Relaxed structures from a DFT study of CHCHCCH adsorbed on Ni/Si-terminated NiSi(010) (axes b < a < c)

They can include metastable forms and reference structures, such as a clean host or a free molecule. Learned potentials proposed many of the starting structures, and made any amorphous part.

A slab (C4H3Ni40Si40), relaxed in rev-vdW-DF2 with the first 32 atoms held:
87
Lattice="11.2008 0 0 -5.6004 10.3126 0 0 0 22.5" pbc="T T F"
Ni 1.742 0.04 6
Ni 7.342 0.04 6
Si -0.473 0.931 6
Si 5.128 0.931 6
Ni 1.058 2.618 6
Ni 6.659 2.618 6
Si 3.273 3.509 6
Si 8.873 3.509 6
Ni 1.742 5.196 6
Ni 7.343 5.196 6
Si -0.473 6.087 6
Si 5.128 6.087 6
Ni 1.058 7.774 6
Ni 6.659 7.774 6
Si -2.328 8.666 6
Si 3.273 8.666 6
Si 2.328 1.647 7.682
Si 7.928 1.647 7.682
Ni -1.058 2.538 7.682
Ni 4.542 2.538 7.682
Si 0.473 4.225 7.682
Si 6.073 4.225 7.682
Ni -1.742 5.117 7.682
Ni 3.858 5.117 7.682
Si -3.273 6.803 7.682
Si 2.328 6.803 7.682
Ni -1.058 7.695 7.682
Ni 4.542 7.695 7.682
Si 0.473 9.382 7.682
Si 6.073 9.382 7.682
Ni -1.742 10.273 7.682
Ni 3.858 10.273 7.682
Si 5.144 0.934 9.326
Ni 6.667 2.625 9.326
Si 3.256 3.53 9.331
Si 5.164 6.053 9.319
Ni 6.659 7.782 9.335
Si -2.351 8.666 9.349
Si 3.252 8.684 9.331
Ni 1.731 0.05 9.377
Ni 7.346 0.053 9.361
Si -0.476 0.943 9.357
Ni 1.039 2.635 9.357
Si 8.895 3.512 9.382
Ni 1.74 5.215 9.363
Ni 7.359 5.205 9.383
Si -0.477 6.103 9.367
Ni 1.063 7.787 9.404
Ni 4.56 7.649 10.897
Si 2.362 1.675 10.995
Si 7.926 1.65 11.036
Ni 4.532 2.534 10.967
Si 0.434 4.213 11.023
Si 6.067 4.184 11.01
Ni 3.9 5.099 11.035
Si 0.42 9.411 11.022
Si 6.028 9.378 11.04
Ni -1.736 10.286 10.992
Ni 3.877 10.288 11.037
Ni -1.093 2.522 11.114
Ni -1.737 5.141 11.06
Si -3.31 6.845 11.082
Si 2.412 6.796 11.051
Ni -1.105 7.713 11.05
Ni 1.739 0.124 12.486
Ni 7.313 0.077 12.54
Ni 1.085 2.648 12.532
Ni 1.76 5.197 12.523
Ni 7.327 5.21 12.509
Ni 1.104 7.841 12.493
Ni 6.635 2.645 12.581
Si -0.326 6.1 12.621
Si 3.278 8.689 12.599
Si 5.166 0.914 12.676
Si 3.225 3.458 12.666
Si 8.773 3.493 12.695
Si 5.208 6.015 12.676
Ni 6.577 7.865 12.693
Si -2.455 8.7 12.667
Si -0.434 0.924 12.771
C 4.533 8.39 14.01
C 5.107 7.131 14.174
C 10.29 0.476 14.54
C 4.602 9.497 14.959
H 5.607 6.868 15.116
H 10.32 1.272 15.293
H 4.593 9.258 16.032

A slab (C4H3Ni40Si40), relaxed in rev-vdW-DF2 with the first 32 atoms held:
87
Lattice="11.2008 0 0 -5.6004 10.3126 0 0 0 22.5" pbc="T T F"
Ni 1.742 0.04 6
Ni 7.342 0.04 6
Si -0.473 0.931 6
Si 5.128 0.931 6
Ni 1.058 2.618 6
Ni 6.659 2.618 6
Si 3.273 3.509 6
Si 8.873 3.509 6
Ni 1.742 5.196 6
Ni 7.343 5.196 6
Si -0.473 6.087 6
Si 5.128 6.087 6
Ni 1.058 7.774 6
Ni 6.659 7.774 6
Si -2.328 8.666 6
Si 3.273 8.666 6
Si 2.328 1.647 7.682
Si 7.928 1.647 7.682
Ni -1.058 2.538 7.682
Ni 4.542 2.538 7.682
Si 0.473 4.225 7.682
Si 6.073 4.225 7.682
Ni -1.742 5.117 7.682
Ni 3.858 5.117 7.682
Si -3.273 6.803 7.682
Si 2.328 6.803 7.682
Ni -1.058 7.695 7.682
Ni 4.542 7.695 7.682
Si 0.473 9.382 7.682
Si 6.073 9.382 7.682
Ni -1.742 10.273 7.682
Ni 3.858 10.273 7.682
Si 5.178 0.927 9.313
Ni 1.032 2.631 9.343
Si 3.223 3.532 9.294
Si 5.14 6.122 9.336
Si -2.347 8.651 9.348
Ni 1.719 0.036 9.394
Ni 7.36 0.043 9.351
Si -0.478 0.931 9.357
Ni 6.685 2.641 9.355
Si 8.894 3.526 9.363
Ni 1.728 5.221 9.354
Ni 7.37 5.208 9.353
Si -0.49 6.077 9.381
Ni 1.06 7.775 9.388
Ni 6.66 7.789 9.374
Si 3.275 8.656 9.361
Ni 4.534 2.561 10.873
Ni -1.74 10.276 10.949
Si 2.386 1.687 10.971
Si 7.969 1.667 11.038
Ni -1.062 2.546 11.048
Si 0.483 4.208 11.049
Si 6.041 4.258 10.976
Ni 3.874 5.123 10.958
Si -3.242 6.754 11.047
Ni -1.074 7.67 11.041
Si 0.415 9.388 11
Ni 3.854 10.262 11.031
Ni -1.692 5.084 11.144
Si 2.364 6.812 11.06
Ni 4.505 7.688 11.087
Si 6.011 9.373 11.083
Ni 1.776 0.114 12.477
Ni 7.212 0.128 12.516
Ni 1.191 2.675 12.544
Ni 6.575 2.669 12.471
Ni 6.665 7.763 12.538
Ni 1.076 7.854 12.52
Si -0.365 0.998 12.633
Si 5.069 0.988 12.629
Ni 1.816 5.198 12.557
Ni 7.327 5.16 12.559
Si -2.435 8.657 12.619
Si 3.35 3.468 12.674
Si 5.204 6.014 12.657
Si -0.301 6.08 12.677
Si 8.8 3.405 12.803
Si 3.198 8.771 12.755
C 9.789 1.154 14.193
C 9.176 2.366 14.346
C 3.763 9.05 14.538
C 4.041 10.284 15.043
H 8.573 2.569 15.245
H 3.656 8.218 15.243
H 9.739 0.102 16.13
